Relaxed structures from a DFT study of In on Co's site at the basal ⟨a⟩ edge dislocation in Co (P63/mmc)

They can include metastable forms and reference structures, such as a clean host or a free molecule. Learned potentials proposed many of the starting structures, and made any amorphous part.

The defect in the dipole's cell (Co743In, net moment 1231.8 μB), relaxed in RPBE with the first 506 atoms held:
744
Lattice="39.1538 0 0 0.0682 24.4975 2.1788 0 0 8.7151" pbc="T T T"
Co 9.427 5.296 0.511
Co 12.111 5.293 0.528
Co 4.012 5.225 0.642
Co 6.728 5.303 0.561
Co 14.832 5.261 0.603
Co 38.115 0.956 0.746
Co 1.569 1.085 0.725
Co 4.181 1.202 0.7
Co 14.694 1.227 0.691
Co 6.795 1.272 0.68
Co 9.428 1.291 0.673
Co 12.07 1.279 0.676
Co 25.227 4.828 0.71
Co 27.77 4.785 0.712
Co 30.311 4.782 0.713
Co 32.853 4.818 0.712
Co 22.678 4.904 0.705
Co 35.397 4.888 0.71
Co 20.113 5.01 0.694
Co 37.952 4.985 0.704
Co 1.378 5.101 0.686
Co 17.511 5.135 0.667
Co 35.516 0.841 0.763
Co 5.88 9.446 0.857
Co 10.704 9.447 0.927
Co 8.297 9.457 0.914
Co 13.114 9.45 0.887
Co 8.098 3.301 1.234
Co 10.758 3.294 1.22
Co 2.815 3.167 1.345
Co 16.056 3.208 1.316
Co 5.452 3.277 1.287
Co 13.414 3.287 1.257
Co 31.605 2.765 1.446
Co 34.178 2.823 1.438
Co 36.756 2.914 1.421
Co 0.197 3.033 1.391
Co 18.688 3.068 1.37
Co 26.546 6.84 1.409
Co 29.05 6.818 1.407
Co 31.555 6.834 1.409
Co 24.046 6.899 1.417
Co 34.058 6.886 1.416
Co 21.556 6.989 1.432
Co 36.555 6.968 1.428
Co 39.034 7.077 1.449
Co 31.516 10.929 1.363
Co 33.972 10.98 1.388
Co 36.426 11.074 1.426
Co 36.335 15.195 1.408
Co 19.091 7.109 1.463
Co 2.326 7.209 1.496
Co 16.668 7.256 1.538
Co 38.873 11.199 1.466
Co 2.159 11.333 1.507
Co 16.831 11.371 1.524
Co 38.774 15.333 1.453
Co 2.073 15.455 1.482
Co 4.541 15.55 1.504
Co 7.018 15.61 1.521
Co 9.498 15.634 1.53
Co 11.977 15.621 1.527
Co 14.454 15.571 1.511
Co 4.726 7.351 1.606
Co 4.603 11.448 1.552
Co 7.053 11.51 1.598
Co 9.497 11.519 1.625
Co 11.937 11.513 1.614
Co 14.385 11.471 1.573
Co 7.105 7.394 1.748
Co 14.284 7.38 1.679
Co 9.499 7.357 1.81
Co 11.901 7.366 1.789
Co 8.084 5.301 2.708
Co 10.768 5.293 2.689
Co 13.466 5.29 2.739
Co 2.685 5.163 2.847
Co 16.184 5.202 2.819
Co 5.364 5.279 2.782
Co 24.104 8.946 2.848
Co 26.58 8.887 2.831
Co 29.059 8.865 2.824
Co 31.539 8.88 2.83
Co 34.017 8.931 2.846
Co 33.962 13.03 2.791
Co 36.408 13.135 2.837
Co 36.248 17.255 2.838
Co 36.815 0.895 2.934
Co 0.264 1.021 2.915
Co 2.875 1.147 2.892
Co 5.487 1.244 2.867
Co 16.001 1.18 2.883
Co 8.109 1.286 2.854
Co 10.75 1.288 2.852
Co 13.384 1.26 2.861
Co 26.499 4.802 2.89
Co 29.041 4.779 2.891
Co 31.582 4.795 2.891
Co 34.124 4.849 2.89
Co 23.953 4.862 2.887
Co 36.673 4.933 2.886
Co 0.084 5.042 2.875
Co 21.398 4.954 2.88
Co 18.818 5.07 2.862
Co 21.639 9.041 2.872
Co 36.488 9.019 2.867
Co 38.945 9.135 2.894
Co 19.189 9.169 2.905
Co 2.234 9.27 2.934
Co 38.848 13.268 2.879
Co 2.138 13.397 2.919
Co 16.854 13.429 2.932
Co 38.682 17.392 2.898
Co 2 17.507 2.923
Co 4.494 17.596 2.936
Co 14.507 17.618 2.94
Co 6.996 17.656 2.944
Co 9.501 17.681 2.947
Co 12.005 17.668 2.946
Co 1.774 21.559 2.94
Co 4.356 21.657 2.92
Co 6.929 21.723 2.91
Co 12.077 21.736 2.91
Co 14.652 21.68 2.919
Co 9.502 21.751 2.907
Co 34.22 0.796 2.95
Co 16.754 9.315 2.956
Co 4.665 9.403 2.997
Co 14.325 9.43 3.032
Co 4.591 13.5 2.958
Co 14.402 13.522 2.971
Co 7.047 13.562 2.987
Co 9.499 13.581 2.998
Co 11.949 13.57 2.994
Co 35.703 21.3 3.024
Co 38.328 21.434 2.974
Co 9.501 9.449 3.107
Co 7.091 9.462 3.068
Co 11.908 9.45 3.091
Co 6.774 3.299 3.437
Co 9.428 3.297 3.399
Co 12.088 3.293 3.412
Co 1.503 3.099 3.549
Co 17.375 3.14 3.523
Co 4.133 3.23 3.496
Co 14.736 3.26 3.465
Co 32.892 2.789 3.622
Co 35.466 2.864 3.609
Co 38.051 2.971 3.586
Co 27.798 6.824 3.586
Co 30.302 6.821 3.586
Co 22.799 6.94 3.602
Co 25.295 6.865 3.591
Co 32.807 6.855 3.591
Co 35.308 6.923 3.6
Co 20.319 7.046 3.622
Co 37.798 7.02 3.615
Co 1.109 7.141 3.646
Co 32.744 10.949 3.552
Co 35.2 11.022 3.585
Co 37.65 11.134 3.625
Co 35.12 15.127 3.555
Co 37.553 15.265 3.612
Co 0.845 15.397 3.647
Co 3.142 19.59 3.646
Co 5.689 19.667 3.643
Co 8.231 19.712 3.642
Co 10.772 19.718 3.642
Co 13.314 19.685 3.644
Co 36.955 23.383 3.635
Co 0.411 23.512 3.613
Co 3.012 23.633 3.595
Co 5.606 23.722 3.579
Co 13.402 23.739 3.573
Co 15.998 23.662 3.589
Co 8.2 23.768 3.565
Co 10.802 23.773 3.561
Co 17.873 7.18 3.671
Co 3.531 7.281 3.721
Co 0.939 11.266 3.665
Co 18.051 11.304 3.68
Co 3.38 11.396 3.708
Co 15.61 11.429 3.727
Co 3.305 15.506 3.672
Co 15.69 15.533 3.68
Co 5.779 15.585 3.692
Co 8.258 15.627 3.706
Co 10.738 15.632 3.709
Co 13.216 15.601 3.699
Co 37.147 19.369 3.677
Co 0.583 19.487 3.654
Co 34.343 23.275 3.661
Co 15.473 7.331 3.782
Co 5.828 11.487 3.755
Co 8.277 11.519 3.794
Co 10.717 11.517 3.803
Co 13.16 11.499 3.775
Co 5.916 7.396 3.861
Co 13.095 7.382 3.925
Co 8.299 7.373 3.97
Co 10.701 7.354 3.988
Co 6.728 5.302 4.919
Co 9.427 5.296 4.868
Co 12.111 5.294 4.886
Co 14.694 1.227 5.049
Co 6.795 1.272 5.037
Co 9.428 1.291 5.031
Co 12.07 1.279 5.034
Co 1.378 5.101 5.043
Co 17.511 5.135 5.024
Co 4.011 5.226 4.999
Co 14.831 5.261 4.96
Co 25.342 8.911 5.017
Co 27.82 8.871 5.004
Co 30.299 8.868 5.004
Co 32.779 8.901 5.016
Co 22.87 8.989 5.038
Co 35.254 8.971 5.035
Co 35.186 13.076 4.993
Co 37.628 13.2 5.037
Co 35.048 17.182 4.961
Co 35.516 0.841 5.121
Co 38.115 0.956 5.104
Co 1.569 1.085 5.083
Co 4.181 1.202 5.058
Co 25.227 4.828 5.067
Co 27.77 4.785 5.07
Co 30.311 4.782 5.07
Co 32.853 4.818 5.07
Co 22.678 4.904 5.063
Co 35.397 4.888 5.068
Co 20.113 5.01 5.052
Co 37.952 4.985 5.061
Co 20.412 9.102 5.065
Co 37.719 9.074 5.058
Co 1.014 9.201 5.09
Co 17.97 9.241 5.106
Co 3.45 9.34 5.14
Co 0.915 13.334 5.078
Co 3.363 13.453 5.117
Co 15.628 13.481 5.131
Co 37.459 17.326 5.054
Co 0.76 17.452 5.092
Co 3.245 17.555 5.109
Co 5.744 17.63 5.119
Co 13.257 17.647 5.123
Co 8.248 17.673 5.125
Co 10.753 17.679 5.126
Co 0.477 21.499 5.134
Co 3.067 21.612 5.108
Co 5.642 21.695 5.093
Co 8.215 21.742 5.087
Co 10.789 21.749 5.087
Co 13.364 21.713 5.092
Co 5.88 9.446 5.214
Co 15.539 9.382 5.171
Co 13.114 9.45 5.245
Co 5.819 13.536 5.153
Co 8.274 13.576 5.174
Co 10.724 13.579 5.176
Co 13.175 13.552 5.164
Co 37.018 21.367 5.176
Co 10.704 9.447 5.285
Co 8.297 9.457 5.272
Co 5.452 3.278 5.645
Co 8.099 3.301 5.591
Co 10.759 3.294 5.577
Co 13.414 3.287 5.615
Co 0.197 3.033 5.748
Co 18.688 3.068 5.727
Co 2.815 3.167 5.703
Co 16.056 3.208 5.674
Co 31.516 10.929 5.72
Co 33.972 10.98 5.746
Co 6.902 23.75 5.75
Co 9.5 23.775 5.739
Co 12.103 23.761 5.744
Co 31.605 2.765 5.803
Co 34.178 2.823 5.795
Co 36.756 2.914 5.778
Co 26.546 6.84 5.767
Co 29.05 6.818 5.765
Co 31.555 6.834 5.767
Co 24.046 6.899 5.774
Co 34.058 6.886 5.774
Co 21.556 6.989 5.789
Co 36.555 6.968 5.786
Co 19.091 7.109 5.82
Co 39.034 7.077 5.806
Co 36.426 11.074 5.784
Co 38.873 11.199 5.823
Co 36.335 15.195 5.766
Co 38.774 15.333 5.81
Co 2.073 15.455 5.839
Co 38.447 19.429 5.842
Co 1.865 19.542 5.828
Co 4.416 19.633 5.823
Co 6.96 19.694 5.821
Co 9.501 19.72 5.82
Co 12.043 19.706 5.822
Co 14.587 19.655 5.824
Co 35.649 23.324 5.827
Co 38.261 23.447 5.803
Co 1.712 23.575 5.783
Co 4.309 23.683 5.766
Co 14.7 23.706 5.76
Co 2.326 7.209 5.854
Co 16.668 7.256 5.895
Co 2.159 11.333 5.865
Co 4.603 11.448 5.91
Co 16.831 11.371 5.882
Co 14.385 11.471 5.93
Co 4.541 15.55 5.861
Co 7.018 15.61 5.879
Co 9.498 15.634 5.888
Co 11.977 15.621 5.884
Co 14.454 15.571 5.869
Co 35.831 19.305 5.878
Co 4.726 7.352 5.964
Co 14.284 7.38 6.036
Co 7.053 11.51 5.956
Co 9.497 11.519 5.982
Co 11.937 11.513 5.972
Co 7.105 7.393 6.106
Co 11.901 7.366 6.147
Co 9.498 7.357 6.167
Co 10.768 5.293 7.047
Co 5.364 5.28 7.14
Co 8.084 5.301 7.065
Co 13.467 5.29 7.097
Co 33.962 13.03 7.148
Co 2.875 1.147 7.249
Co 5.487 1.244 7.225
Co 16.001 1.18 7.24
Co 8.109 1.286 7.211
Co 10.75 1.288 7.21
Co 13.385 1.26 7.218
Co 26.499 4.802 7.247
Co 29.041 4.779 7.249
Co 31.582 4.795 7.249
Co 34.124 4.849 7.248
Co 23.953 4.862 7.244
Co 36.673 4.933 7.244
Co 0.084 5.042 7.233
Co 21.398 4.954 7.237
Co 18.818 5.07 7.22
Co 2.685 5.163 7.205
Co 16.184 5.202 7.176
Co 24.104 8.946 7.205
Co 26.58 8.887 7.188
Co 29.059 8.865 7.181
Co 31.539 8.88 7.188
Co 34.017 8.931 7.204
Co 21.639 9.041 7.229
Co 36.488 9.019 7.225
Co 36.408 13.135 7.194
Co 38.848 13.268 7.237
Co 36.248 17.255 7.195
Co 34.22 0.796 7.308
Co 36.815 0.895 7.292
Co 0.264 1.021 7.273
Co 38.945 9.135 7.252
Co 19.189 9.169 7.262
Co 2.234 9.27 7.291
Co 16.754 9.314 7.314
Co 2.138 13.397 7.276
Co 16.854 13.429 7.289
Co 4.591 13.5 7.315
Co 14.402 13.522 7.328
Co 7.047 13.562 7.345
Co 38.682 17.392 7.256
Co 2 17.507 7.28
Co 4.494 17.596 7.293
Co 14.507 17.618 7.297
Co 6.996 17.656 7.302
Co 9.501 17.681 7.305
Co 12.005 17.668 7.304
Co 38.328 21.434 7.332
Co 1.774 21.558 7.298
Co 4.356 21.658 7.278
Co 6.929 21.723 7.268
Co 12.077 21.736 7.267
Co 14.652 21.68 7.276
Co 9.502 21.751 7.265
Co 4.665 9.403 7.354
Co 14.325 9.43 7.389
Co 7.091 9.461 7.426
Co 11.908 9.45 7.449
Co 9.499 13.581 7.356
Co 11.949 13.57 7.351
Co 35.703 21.3 7.382
Co 9.501 9.449 7.464
Co 6.773 3.299 7.794
Co 9.428 3.296 7.756
Co 12.088 3.293 7.769
Co 14.736 3.26 7.823
Co 38.051 2.971 7.944
Co 1.503 3.099 7.906
Co 17.375 3.14 7.881
Co 4.133 3.23 7.853
Co 27.798 6.824 7.944
Co 30.302 6.821 7.944
Co 25.295 6.865 7.948
Co 32.807 6.855 7.948
Co 32.744 10.949 7.909
Co 35.2 11.022 7.943
Co 35.12 15.127 7.912
Co 5.605 23.722 7.937
Co 13.402 23.739 7.93
Co 15.998 23.662 7.947
Co 8.2 23.768 7.922
Co 10.802 23.773 7.919
Co 32.892 2.789 7.979
Co 35.466 2.864 7.967
Co 22.799 6.94 7.959
Co 35.308 6.923 7.958
Co 20.319 7.046 7.98
Co 37.798 7.02 7.973
Co 1.109 7.141 8.003
Co 17.873 7.18 8.028
Co 37.65 11.134 7.982
Co 0.939 11.266 8.022
Co 18.051 11.304 8.037
Co 37.553 15.265 7.969
Co 0.845 15.397 8.005
Co 3.305 15.506 8.03
Co 15.69 15.532 8.037
Co 5.779 15.585 8.049
Co 37.147 19.368 8.035
Co 0.583 19.487 8.012
Co 3.142 19.59 8.003
Co 5.689 19.667 8
Co 8.231 19.712 7.999
Co 10.772 19.718 8
Co 13.314 19.685 8.001
Co 34.343 23.275 8.018
Co 36.955 23.383 7.993
Co 0.411 23.512 7.971
Co 3.012 23.633 7.953
Co 3.531 7.281 8.078
Co 15.473 7.33 8.139
Co 3.38 11.396 8.066
Co 15.61 11.429 8.085
Co 5.828 11.487 8.112
Co 13.16 11.5 8.132
Co 8.258 15.627 8.063
Co 10.738 15.632 8.067
Co 13.216 15.601 8.056
Co 5.916 7.397 8.218
Co 8.276 11.519 8.152
Co 10.717 11.517 8.16
Co 8.298 7.372 8.327
Co 10.701 7.354 8.346
Co 13.095 7.382 8.282
Co 35.186 13.076 9.35
Co 35.048 17.182 9.318
Co 25.342 8.911 9.374
Co 27.82 8.871 9.362
Co 30.299 8.868 9.361
Co 32.779 8.901 9.373
Co 22.87 8.989 9.395
Co 35.254 8.971 9.392
Co 20.412 9.102 9.423
Co 37.719 9.074 9.416
Co 1.014 9.201 9.448
Co 37.628 13.2 9.395
Co 0.915 13.334 9.435
Co 37.459 17.326 9.411
Co 0.76 17.452 9.449
Co 5.642 21.695 9.45
Co 8.215 21.742 9.444
Co 10.789 21.749 9.444
Co 13.364 21.713 9.449
Co 17.97 9.241 9.464
Co 3.45 9.34 9.498
Co 15.539 9.382 9.529
Co 3.363 13.453 9.475
Co 5.819 13.536 9.511
Co 15.628 13.481 9.489
Co 8.274 13.576 9.531
Co 10.724 13.579 9.534
Co 13.175 13.551 9.521
Co 3.245 17.555 9.466
Co 5.744 17.63 9.477
Co 13.257 17.647 9.48
Co 8.248 17.673 9.482
Co 10.753 17.679 9.484
Co 37.018 21.367 9.533
Co 0.477 21.499 9.492
Co 3.066 21.612 9.465
Co 1.712 23.575 10.14
Co 4.309 23.683 10.124
Co 6.902 23.75 10.108
Co 14.7 23.706 10.117
Co 9.5 23.776 10.097
Co 12.103 23.761 10.102
Co 35.831 19.305 10.236
Co 38.447 19.429 10.2
Co 1.865 19.542 10.185
Co 4.416 19.632 10.18
Co 6.96 19.694 10.178
Co 9.501 19.72 10.178
Co 12.043 19.706 10.179
Co 14.587 19.655 10.181
Co 35.649 23.324 10.184
Co 38.261 23.447 10.16
Co 19.922 0.99 0.741
Co 17.307 1.122 0.717
Co 27.731 0.748 0.796
Co 30.334 0.734 0.792
Co 25.128 0.776 0.78
Co 32.927 0.765 0.779
Co 22.53 0.874 0.764
Co 24.24 15.038 1.337
Co 33.905 15.072 1.34
Co 23.881 2.838 1.433
Co 26.457 2.775 1.444
Co 29.035 2.754 1.447
Co 21.294 2.942 1.408
Co 26.616 10.93 1.364
Co 29.067 10.915 1.357
Co 24.16 10.989 1.391
Co 21.709 11.094 1.433
Co 21.815 15.22 1.411
Co 19.268 11.233 1.478
Co 19.375 15.363 1.458
Co 16.922 15.483 1.488
Co 26.689 17.081 2.6
Co 29.086 17.135 2.554
Co 31.481 17.107 2.593
Co 29.071 12.976 2.729
Co 31.513 12.98 2.749
Co 24.263 17.012 2.739
Co 33.857 17.119 2.715
Co 24.177 13.026 2.796
Co 26.628 12.974 2.751
Co 21.731 13.149 2.836
Co 21.895 17.284 2.844
Co 21.225 0.925 2.929
Co 18.614 1.057 2.908
Co 19.295 13.3 2.886
Co 19.464 17.421 2.898
Co 16.995 17.534 2.924
Co 17.227 21.59 2.933
Co 29.034 0.731 2.974
Co 31.632 0.743 2.964
Co 23.832 0.815 2.953
Co 26.426 0.752 2.972
Co 22.457 21.314 3.022
Co 19.823 21.469 2.963
Co 27.782 21.215 3.128
Co 30.434 21.204 3.117
Co 33.075 21.209 3.074
Co 25.119 21.308 3.156
Co 27.872 15.043 3.434
Co 30.279 15.038 3.438
Co 27.843 10.918 3.538
Co 30.291 10.918 3.537
Co 25.46 15.029 3.491
Co 32.693 15.039 3.485
Co 25.17 2.803 3.618
Co 27.746 2.758 3.624
Co 30.321 2.756 3.625
Co 22.589 2.885 3.599
Co 19.994 3.002 3.569
Co 22.932 11.036 3.591
Co 25.388 10.954 3.554
Co 20.487 11.16 3.635
Co 23.015 15.12 3.566
Co 20.593 15.292 3.616
Co 15.856 19.616 3.647
Co 21.21 23.412 3.626
Co 18.596 23.548 3.605
Co 18.149 15.427 3.653
Co 34.501 19.244 3.73
Co 20.98 19.397 3.668
Co 18.406 19.518 3.651
Co 26.476 23.242 3.679
Co 29.11 23.22 3.684
Co 31.738 23.223 3.679
Co 23.819 23.299 3.66
Co 23.601 19.232 3.807
Co 31.798 19.193 3.81
Co 26.547 19.197 3.908
Co 29.146 19.198 3.861
Co 27.887 17.123 4.741
Co 30.288 17.126 4.742
Co 25.482 17.126 4.805
Co 32.671 17.095 4.824
Co 27.851 12.976 4.913
Co 30.29 12.977 4.914
Co 32.737 12.997 4.947
Co 25.403 12.996 4.953
Co 22.954 13.086 5
Co 20.514 13.225 5.04
Co 23.092 17.169 4.979
Co 30.336 0.733 5.147
Co 25.129 0.778 5.139
Co 32.928 0.765 5.136
Co 22.525 0.868 5.118
Co 19.919 0.991 5.096
Co 17.306 1.123 5.074
Co 18.075 13.367 5.087
Co 20.686 17.353 5.057
Co 18.233 17.481 5.092
Co 15.752 17.579 5.111
Co 18.519 21.533 5.123
Co 15.937 21.64 5.102
Co 27.734 0.737 5.152
Co 34.391 21.244 5.226
Co 21.128 21.398 5.161
Co 26.446 21.218 5.32
Co 29.11 21.211 5.301
Co 31.759 21.199 5.277
Co 23.771 21.259 5.258
Co 26.666 15.034 5.626
Co 29.075 15.046 5.612
Co 31.484 15.033 5.636
Co 26.616 10.93 5.72
Co 29.066 10.916 5.715
Co 24.161 10.988 5.747
Co 24.245 15.084 5.697
Co 33.906 15.071 5.698
Co 23.881 2.838 5.789
Co 26.458 2.774 5.801
Co 29.034 2.753 5.803
Co 21.294 2.941 5.765
Co 21.709 11.095 5.792
Co 19.268 11.232 5.836
Co 21.807 15.208 5.774
Co 19.373 15.361 5.815
Co 16.921 15.483 5.846
Co 19.688 19.46 5.834
Co 17.128 19.57 5.826
Co 25.143 23.248 5.848
Co 22.514 23.355 5.815
Co 19.899 23.481 5.792
Co 17.294 23.61 5.775
Co 33.148 19.203 5.949
Co 22.283 19.322 5.865
Co 27.787 23.226 5.857
Co 30.426 23.215 5.86
Co 33.043 23.243 5.851
Co 25.045 19.228 5.954
Co 27.799 19.199 6.021
Co 30.458 19.199 6.019
Co 26.679 17.105 6.926
Co 29.08 17.144 6.912
Co 31.479 17.108 6.95
Co 24.173 13.031 7.15
Co 26.635 12.977 7.104
Co 29.072 12.978 7.088
Co 31.513 12.98 7.106
Co 24.304 17.149 7.067
Co 33.857 17.119 7.073
Co 21.732 13.155 7.199
Co 19.296 13.299 7.242
Co 21.899 17.273 7.199
Co 29.039 0.738 7.329
Co 31.633 0.745 7.322
Co 23.827 0.815 7.306
Co 26.43 0.751 7.323
Co 21.222 0.932 7.286
Co 18.614 1.059 7.265
Co 19.466 17.421 7.256
Co 16.995 17.534 7.282
Co 19.813 21.473 7.317
Co 17.225 21.59 7.29
Co 33.076 21.209 7.431
Co 22.416 21.345 7.361
Co 25.111 21.203 7.478
Co 27.808 21.22 7.472
Co 30.443 21.209 7.471
Co 25.458 15.013 7.818
Co 30.28 15.041 7.794
Co 32.693 15.04 7.843
Co 27.872 15.05 7.797
Co 19.993 3.004 7.928
Co 27.842 10.918 7.894
Co 30.291 10.918 7.894
Co 22.934 11.035 7.947
Co 25.388 10.953 7.908
Co 23.031 15.147 7.914
Co 25.169 2.8 7.975
Co 27.746 2.758 7.981
Co 30.322 2.757 7.984
Co 22.589 2.885 7.957
Co 20.488 11.162 7.993
Co 20.595 15.29 7.975
Co 18.15 15.426 8.011
Co 23.538 19.272 7.996
Co 20.96 19.397 8.02
Co 18.402 19.518 8.009
Co 15.854 19.616 8.004
Co 26.467 23.233 8.022
Co 29.109 23.221 8.041
Co 31.738 23.225 8.037
Co 23.824 23.299 7.999
Co 21.201 23.421 7.985
Co 18.594 23.55 7.963
Co 26.536 19.205 8.099
Co 34.501 19.244 8.087
Co 29.141 19.211 8.203
Co 31.796 19.195 8.167
Co 25.498 16.958 9.144
Co 30.28 17.125 9.098
Co 27.871 17.16 9.099
Co 32.666 17.098 9.182
Co 25.406 12.989 9.304
Co 27.855 12.97 9.268
Co 30.292 12.978 9.272
Co 32.737 12.997 9.305
Co 22.948 13.082 9.349
Co 23.11 17.192 9.318
Co 20.513 13.228 9.399
Co 18.075 13.367 9.445
Co 20.688 17.35 9.411
Co 18.235 17.481 9.45
Co 15.752 17.578 9.469
Co 21.11 21.41 9.519
Co 18.517 21.533 9.482
Co 15.936 21.64 9.46
Co 31.759 21.2 9.635
Co 34.391 21.245 9.584
Co 26.522 21.301 9.622
Co 23.696 21.361 9.551
Co 29.128 21.222 9.656
Co 26.673 15.013 9.994
Co 29.074 15.049 9.964
Co 31.484 15.034 9.994
Co 17.294 23.611 10.133
Co 22.223 19.325 10.208
Co 19.687 19.46 10.195
Co 17.126 19.57 10.184
Co 27.803 23.238 10.223
Co 30.431 23.223 10.221
Co 33.044 23.243 10.209
Co 25.142 23.252 10.2
Co 22.501 23.363 10.182
Co 19.894 23.487 10.153
In 25.052 19.218 10.295
Co 33.153 19.204 10.305
Co 27.896 19.21 10.397
Co 30.456 19.197 10.375
